Relaxed point defects in AlSbCdTe (Pmn21)

Each is one defect in a periodic cell, named by the atoms that it adds and removes. Nearby atoms may have rearranged, and its site needn't be the most stable one. Unless it was free, the lattice is the bulk crystal's, which may come from another functional.

Zr in place of one Al atom (Al11Cd12Sb12Te12Zr, charge +1), loosely relaxed in r2SCAN+rVV10:
48
Lattice="0 8.9662 -6.3576 0 8.9662 6.3576 13.2848 0 0" pbc="T T T"
Sb 2.297 9.933 -4.799
Sb 10.987 9.934 -4.801
Sb 6.641 9.97 -4.85
Al 6.641 7.9 -3.2
Al 2.235 7.863 -3.121
Al 11.047 7.864 -3.124
Cd 2.23 12.134 -3.093
Cd 6.643 12.113 -3.12
Cd 11.059 12.132 -3.09
Sb 4.459 7.945 -1.676
Sb 8.824 7.944 -1.676
Sb 13.282 7.987 -1.688
Te 13.281 3.534 -1.527
Te 4.437 3.318 -1.356
Te 8.845 3.318 -1.355
Te 0.002 12.305 -1.367
Te 4.44 12.278 -1.361
Te 8.846 12.278 -1.361
Zr 0.001 1.184 -0.063
Al 4.475 1.041 -0.011
Al 8.808 1.04 -0.011
Al -0.001 10.034 0
Al 4.44 10.004 -0.005
Al 8.843 10.004 -0.005
Cd 4.454 14.771 0.04
Cd 8.824 14.771 0.039
Cd 4.463 5.801 0.053
Cd 8.814 5.801 0.054
Cd 13.279 5.932 0.132
Cd 13.283 14.768 0.078
Sb 2.221 9.949 1.472
Sb 11.062 9.948 1.472
Sb 6.641 9.97 1.491
Te 2.24 5.616 1.797
Te 6.638 5.628 1.835
Te 11.036 5.615 1.799
Te 2.232 14.615 1.791
Te 6.64 14.586 1.814
Te 11.046 14.616 1.788
Al 2.261 7.892 3.146
Al 11.02 7.892 3.146
Al 6.64 7.919 3.168
Cd 2.317 12.116 3.159
Cd 6.641 12.103 3.233
Cd 10.961 12.117 3.156
Sb 13.283 7.897 4.587
Sb 4.439 7.953 4.671
Sb 8.841 7.954 4.671

Zr in place of one Al atom (Al11Cd12Sb12Te12Zr, charge -1), loosely relaxed in r2SCAN+rVV10:
48
Lattice="0 8.9662 -6.3576 0 8.9662 6.3576 13.2848 0 0" pbc="T T T"
Sb 11.1 9.849 -4.936
Sb 6.667 9.963 -4.86
Sb 2.308 9.984 -4.786
Al 2.223 7.824 -3.232
Al 6.656 7.89 -3.207
Al 11.044 7.874 -3.168
Cd 11.141 12.017 -3.201
Cd 6.646 12.103 -3.123
Cd 2.246 12.081 -2.992
Sb 8.842 7.937 -1.677
Sb 4.439 7.959 -1.729
Sb 0.007 8.082 -1.735
Te 13.24 3.878 -1.631
Te 8.836 3.307 -1.385
Te 4.463 3.361 -1.4
Te 8.911 12.257 -1.418
Te 4.491 12.344 -1.32
Te 13.257 12.405 -1.348
Zr 0.131 1.515 -0.201
Al 8.852 1.043 0.011
Al 4.464 1.109 0.001
Cd 4.436 5.825 0.02
Al 4.442 10.014 -0.044
Al 8.868 10.005 -0.011
Al 0.012 10.107 -0.025
Cd 8.837 14.769 -0.024
Cd 8.825 5.784 0.053
Cd 0.122 14.931 0.108
Cd 4.289 14.871 0.111
Cd 13.239 6.094 0.17
Sb 2.237 9.98 1.417
Sb 11.081 9.941 1.479
Sb 6.643 9.962 1.464
Te 6.633 14.606 1.746
Te 11.05 14.632 1.722
Te 2.224 5.524 1.757
Te 6.616 5.641 1.827
Te 11.022 5.623 1.834
Te 2.208 14.455 1.921
Al 2.165 7.839 3.029
Cd 10.992 12.138 3.146
Al 6.585 7.931 3.183
Al 11.043 7.89 3.199
Cd 6.623 12.123 3.184
Cd 2.152 10.804 4.097
Sb 0.005 8.03 4.606
Sb 4.346 7.998 4.649
Sb 8.81 7.987 4.65

Zr in place of one Al atom (Al11Cd12Sb12Te12Zr, charge -3), loosely relaxed in r2SCAN+rVV10:
48
Lattice="0 8.9662 -6.3576 0 8.9662 6.3576 13.2848 0 0" pbc="T T T"
Sb 2.26 9.953 -4.863
Sb 11.167 9.956 -4.937
Sb 6.716 9.954 -4.841
Al 2.369 7.845 -3.227
Al 6.688 7.896 -3.181
Al 11.06 7.914 -3.228
Cd 11.214 12.117 -3.198
Cd 2.098 12.192 -3.217
Cd 6.654 12.127 -3.133
Sb 0.054 7.969 -1.785
Sb 4.515 7.935 -1.655
Sb 8.879 7.975 -1.682
Te 8.801 3.259 -1.467
Te 4.447 3.313 -1.36
Te 4.405 12.326 -1.449
Te 8.909 12.278 -1.431
Te 13.07 3.434 -1.254
Te 13.282 12.437 -1.319
Al 0.047 10.086 -0.185
Cd 8.764 5.74 -0.077
Al 4.421 10.053 -0.071
Al 8.913 1.05 0.021
Al 8.859 10.038 0
Cd 8.916 14.79 -0.034
Al 4.496 1.051 0.057
Cd 4.339 5.785 0.072
Cd 0.034 5.934 0.086
Cd 4.237 14.783 0.105
Cd 0.257 16.062 0.981
Sb 11.127 10 1.398
Sb 2.213 10.122 1.365
Sb 6.616 9.972 1.458
Te 10.937 5.624 1.66
Te 6.655 14.636 1.712
Te 6.621 5.649 1.789
Te 2.22 5.786 1.846
Te 11.087 14.608 1.754
Te 2.29 14.379 2.065
Al 11.007 7.911 3.023
Cd 6.566 12.156 3.14
Al 6.583 7.92 3.181
Cd 11.096 12.152 3.152
Al 2.023 8.352 3.384
Cd 2.071 11.033 4.079
Sb 13.104 7.161 4.422
Sb 8.84 8.004 4.609
Sb 4.383 7.957 4.688
Zr 0.157 9.578 5.835

Zr in place of one Al atom (Al11Cd12Sb12Te12Zr, charge -2, atomic moments summing to 0.6 μB), loosely relaxed in r2SCAN+rVV10:
48
Lattice="0 8.9662 -6.3576 0 8.9662 6.3576 13.2848 0 0" pbc="T T T"
Sb 2.182 9.935 -4.879
Sb 11.127 9.899 -4.904
Sb 6.648 9.954 -4.854
Al 2.232 7.855 -3.25
Al 6.659 7.892 -3.192
Al 11.059 7.903 -3.17
Cd 2.22 12.016 -3.079
Cd 11.111 12.009 -3.13
Cd 6.637 12.092 -3.116
Te 0.039 3.987 -1.74
Sb 4.438 7.95 -1.727
Sb 8.854 7.937 -1.671
Sb 0.017 8.081 -1.722
Te 8.832 3.295 -1.368
Te 4.525 3.377 -1.372
Te 4.446 12.336 -1.355
Te 8.873 12.279 -1.378
Te 13.282 12.403 -1.351
Zr 0.036 1.572 -0.35
Al 4.428 10.012 -0.059
Al 4.414 1.111 0.031
Cd 4.44 5.832 0.037
Al 8.873 10.006 -0.001
Al 0.028 10.111 -0.028
Cd 8.846 14.814 -0.017
Al 8.876 1.048 0.062
Cd 8.829 5.775 0.052
Cd 0.11 14.927 0.119
Cd 4.29 14.882 0.066
Cd 13.229 6.077 0.175
Sb 2.248 10.011 1.428
Sb 6.637 9.962 1.455
Sb 11.091 9.956 1.479
Te 6.627 14.616 1.737
Te 11.037 14.633 1.742
Te 2.228 5.535 1.759
Te 11.012 5.597 1.837
Te 6.628 5.65 1.846
Te 2.24 14.475 1.893
Al 2.172 7.861 3.035
Al 6.606 7.945 3.194
Al 11.071 7.883 3.18
Cd 6.643 12.128 3.169
Cd 11.042 12.121 3.218
Cd 2.199 10.853 4.134
Sb 0.01 7.988 4.594
Sb 4.365 8.025 4.636
Sb 8.839 8.023 4.651

Zr in place of one Al atom (Al11Cd12Sb12Te12Zr, atomic moments summing to 0.6 μB), loosely relaxed in r2SCAN+rVV10:
48
Lattice="0 8.9662 -6.3576 0 8.9662 6.3576 13.2848 0 0" pbc="T T T"
Sb 6.646 9.955 -4.865
Sb 2.297 9.943 -4.763
Sb 11.007 9.939 -4.793
Al 6.645 7.901 -3.19
Al 2.25 7.875 -3.121
Al 11.041 7.882 -3.137
Cd 2.232 12.114 -3.057
Cd 6.641 12.088 -3.123
Cd 11.042 12.089 -3.071
Sb 4.468 7.931 -1.659
Sb 8.827 7.939 -1.669
Sb 13.283 7.997 -1.691
Te 13.27 3.61 -1.589
Te 4.432 3.295 -1.363
Te 8.844 3.299 -1.365
Te 4.46 12.29 -1.337
Te 8.825 12.282 -1.337
Te 13.276 12.337 -1.343
Zr 0.021 1.248 -0.093
Al 4.444 1.027 0.015
Al 8.843 1.028 0.009
Cd 8.817 5.784 0.043
Al 4.437 10.004 -0.002
Al 8.843 10 0.001
Al 13.281 10.05 -0.011
Cd 4.454 14.797 0.048
Cd 8.827 14.792 0.037
Cd 4.474 5.775 0.054
Cd 13.271 5.937 0.128
Cd 0.002 14.842 0.068
Sb 2.218 9.94 1.467
Sb 11.062 9.932 1.469
Sb 6.639 9.953 1.495
Te 2.245 5.582 1.778
Te 6.647 5.62 1.844
Te 11.027 5.578 1.79
Te 2.236 14.623 1.788
Te 6.643 14.588 1.822
Te 11.043 14.625 1.78
Al 2.224 7.858 3.127
Al 11.052 7.856 3.136
Cd 10.977 12.114 3.143
Al 6.635 7.911 3.188
Cd 2.286 12.112 3.157
Cd 6.637 12.089 3.233
Sb -0.001 7.937 4.571
Sb 4.413 7.96 4.66
Sb 8.857 7.96 4.656

Zr in place of one Al atom (Al11Cd12Sb12Te12Zr, charge +1), loosely relaxed in HSE06:
48
Lattice="0 8.9662 -6.3576 0 8.9662 6.3576 13.2848 0 0" pbc="T T T"
Sb 6.641 9.965 -4.857
Sb 2.284 9.939 -4.819
Sb 11 9.939 -4.82
Al 6.641 7.911 -3.195
Al 2.231 7.886 -3.128
Al 11.051 7.886 -3.129
Cd 2.225 12.139 -3.097
Cd 6.643 12.114 -3.123
Cd 11.062 12.137 -3.095
Sb 4.452 7.943 -1.679
Sb 8.829 7.942 -1.68
Sb 13.283 7.985 -1.689
Te 13.281 3.479 -1.496
Te 4.432 3.3 -1.356
Te 8.85 3.301 -1.356
Te 0.001 12.293 -1.362
Te 4.437 12.265 -1.36
Te 8.848 12.264 -1.359
Zr 0 1.17 -0.061
Al 4.471 1.027 -0.007
Al 8.811 1.027 -0.007
Al -0.001 10.022 0.001
Al 4.438 9.99 -0.002
Al 8.844 9.989 -0.002
Cd 4.451 14.766 0.037
Cd 8.827 14.766 0.036
Cd 4.46 5.793 0.051
Cd 8.818 5.794 0.052
Cd 13.279 5.916 0.126
Cd 13.282 14.771 0.077
Sb 2.218 9.952 1.473
Sb 6.641 9.967 1.49
Sb 11.064 9.952 1.473
Te 2.238 5.632 1.799
Te 6.64 5.64 1.836
Te 11.04 5.631 1.802
Te 2.23 14.632 1.792
Te 6.639 14.6 1.813
Te 11.049 14.632 1.791
Al 2.256 7.909 3.152
Al 6.641 7.929 3.173
Al 11.026 7.91 3.152
Cd 2.308 12.123 3.159
Cd 6.642 12.107 3.232
Cd 10.97 12.124 3.157
Sb 13.283 7.919 4.598
Sb 4.437 7.955 4.669
Sb 8.845 7.955 4.669

Zr in place of one Al atom (Al11Cd12Sb12Te12Zr, atomic moments summing to 0.6 μB), loosely relaxed in HSE06:
48
Lattice="0 8.9662 -6.3576 0 8.9662 6.3576 13.2848 0 0" pbc="T T T"
Sb 6.644 9.952 -4.87
Sb 2.291 9.95 -4.782
Sb 11.007 9.948 -4.799
Al 6.643 7.913 -3.183
Al 2.246 7.899 -3.13
Al 11.044 7.902 -3.141
Cd 2.231 12.116 -3.066
Cd 6.642 12.092 -3.124
Cd 11.046 12.101 -3.074
Sb 4.458 7.928 -1.662
Sb 8.832 7.932 -1.67
Sb -0.001 7.996 -1.691
Te 13.274 3.561 -1.569
Te 4.422 3.28 -1.364
Te 8.853 3.282 -1.365
Te 4.456 12.274 -1.336
Te 8.828 12.269 -1.335
Te 13.278 12.321 -1.34
Zr 0.013 1.224 -0.093
Al 4.442 1.014 0.019
Al 8.844 1.016 0.016
Cd 8.821 5.773 0.045
Al 4.438 9.987 0.001
Al 8.842 9.983 0.002
Al 13.282 10.035 -0.008
Cd 4.451 14.788 0.044
Cd 8.829 14.787 0.036
Cd 4.466 5.767 0.052
Cd 13.276 5.918 0.117
Cd 0.001 14.84 0.064
Sb 2.22 9.942 1.467
Sb 11.061 9.937 1.467
Sb 6.64 9.954 1.496
Te 2.243 5.603 1.786
Te 6.643 5.632 1.845
Te 11.034 5.602 1.793
Te 2.235 14.64 1.788
Te 6.642 14.601 1.823
Te 11.045 14.641 1.781
Al 2.222 7.878 3.136
Al 11.055 7.878 3.142
Cd 10.99 12.122 3.143
Al 6.637 7.923 3.191
Cd 2.277 12.122 3.152
Cd 6.637 12.096 3.236
Sb 13.283 7.944 4.574
Sb 4.416 7.96 4.659
Sb 8.859 7.963 4.658

Zr in place of one Al atom (Al11Cd12Sb12Te12Zr, charge -1), loosely relaxed in HSE06:
48
Lattice="0 8.9662 -6.3576 0 8.9662 6.3576 13.2848 0 0" pbc="T T T"
Sb 11.099 9.861 -4.944
Sb 6.671 9.962 -4.862
Sb 2.303 9.994 -4.807
Al 2.224 7.863 -3.232
Al 6.656 7.905 -3.2
Al 11.044 7.898 -3.173
Cd 11.133 12.028 -3.201
Cd 6.647 12.108 -3.125
Cd 2.244 12.089 -3.007
Sb 8.846 7.934 -1.679
Sb 4.437 7.957 -1.727
Sb 0.004 8.071 -1.737
Te 13.227 3.833 -1.596
Te 4.474 3.334 -1.383
Te 8.837 3.289 -1.384
Te 8.908 12.248 -1.41
Te 4.485 12.326 -1.322
Te 13.26 12.377 -1.349
Zr 0.134 1.493 -0.207
Al 8.854 1.029 0.014
Al 4.468 1.084 0.01
Cd 4.435 5.814 0.015
Cd 8.826 5.774 0.049
Al 4.442 10 -0.038
Al 8.865 9.99 -0.01
Al 0.01 10.083 -0.023
Cd 8.837 14.768 -0.023
Cd 0.112 14.926 0.103
Cd 4.294 14.867 0.104
Cd 13.24 6.079 0.168
Sb 2.235 9.957 1.415
Sb 11.077 9.946 1.476
Sb 6.643 9.96 1.467
Te 11.049 14.65 1.729
Te 2.229 5.545 1.755
Te 11.019 5.642 1.833
Te 6.618 5.654 1.825
Te 6.632 14.622 1.753
Te 2.203 14.505 1.914
Al 2.16 7.849 3.047
Cd 10.996 12.146 3.144
Al 6.591 7.94 3.186
Al 11.051 7.909 3.2
Cd 6.624 12.129 3.183
Cd 2.154 10.828 4.083
Sb 0.004 8.036 4.612
Sb 4.351 7.997 4.642
Sb 8.818 7.988 4.646

Zr in place of one Al atom (Al11Cd12Sb12Te12Zr, charge -2, atomic moments summing to 0.6 μB), relaxed in HSE06:
48
Lattice="0 8.9662 -6.3576 0 8.9662 6.3576 13.2848 0 0" pbc="T T T"
Sb 2.195 9.945 -4.883
Sb 11.12 9.915 -4.912
Sb 6.654 9.955 -4.859
Al 2.233 7.885 -3.248
Al 6.661 7.91 -3.188
Al 11.06 7.933 -3.177
Cd 2.219 12.031 -3.089
Cd 11.101 12.023 -3.129
Cd 6.638 12.099 -3.122
Te 0.01 3.935 -1.71
Sb 4.44 7.946 -1.728
Sb 8.859 7.939 -1.675
Sb 0.014 8.069 -1.727
Te 4.546 3.35 -1.352
Te 8.833 3.276 -1.37
Te 4.448 12.321 -1.356
Te 8.867 12.27 -1.369
Te 13.282 12.38 -1.348
Zr 0.056 1.525 -0.34
Al 4.429 9.998 -0.057
Al 4.418 1.085 0.038
Cd 4.439 5.821 0.031
Cd 8.83 5.767 0.043
Al 8.87 9.993 0.001
Al 0.029 10.086 -0.03
Cd 8.847 14.813 -0.013
Al 8.876 1.032 0.062
Cd 0.105 14.926 0.113
Cd 4.293 14.877 0.066
Cd 13.226 6.059 0.167
Sb 2.248 9.989 1.423
Sb 6.636 9.963 1.456
Sb 11.09 9.959 1.476
Te 6.63 14.633 1.746
Te 11.042 14.661 1.742
Te 2.23 5.557 1.755
Te 11.005 5.622 1.839
Te 6.631 5.664 1.842
Te 2.228 14.513 1.894
Al 2.164 7.873 3.053
Al 11.075 7.903 3.185
Al 6.608 7.955 3.195
Cd 6.645 12.134 3.168
Cd 11.031 12.137 3.199
Cd 2.205 10.871 4.126
Sb 0.003 7.991 4.598
Sb 4.367 8.021 4.633
Sb 8.841 8.021 4.646

Zr in place of one Al atom (Al11Cd12Sb12Te12Zr, charge -3), relaxed in HSE06:
48
Lattice="0 8.9662 -6.3576 0 8.9662 6.3576 13.2848 0 0" pbc="T T T"
Sb 11.186 9.957 -4.968
Sb 2.25 9.95 -4.883
Sb 6.713 9.962 -4.861
Al 2.367 7.888 -3.216
Al 6.689 7.92 -3.186
Al 11.057 7.952 -3.23
Cd 11.21 12.103 -3.205
Cd 2.104 12.184 -3.229
Cd 6.65 12.131 -3.134
Sb 0.047 7.97 -1.788
Sb 4.521 7.927 -1.656
Sb 8.876 7.968 -1.685
Te 8.807 3.242 -1.458
Te 4.405 12.311 -1.438
Te 8.906 12.268 -1.426
Te 4.462 3.291 -1.35
Te 13.282 12.426 -1.346
Te 13.056 3.405 -1.226
Al 0.046 10.081 -0.191
Cd 8.776 5.731 -0.072
Al 4.419 10.033 -0.066
Al 8.921 1.034 0.027
Al 8.859 10.022 -0.004
Cd 8.914 14.787 -0.033
Al 4.485 1.028 0.061
Cd 4.333 5.775 0.075
Cd 0.035 5.925 0.089
Cd 4.243 14.784 0.099
Cd 0.248 16.043 0.967
Sb 11.125 9.999 1.393
Sb 2.209 10.093 1.367
Sb 6.618 9.968 1.456
Te 10.949 5.627 1.679
Te 6.655 14.655 1.722
Te 6.623 5.656 1.787
Te 11.07 14.634 1.779
Te 2.211 5.785 1.858
Te 2.31 14.434 2.075
Al 10.999 7.921 3.023
Cd 6.575 12.16 3.138
Al 6.583 7.928 3.182
Cd 11.1 12.152 3.155
Al 2.024 8.364 3.402
Cd 2.066 11.058 4.073
Sb 13.1 7.187 4.404
Sb 8.837 8.005 4.609
Sb 4.384 7.96 4.681
Zr 0.163 9.569 5.838
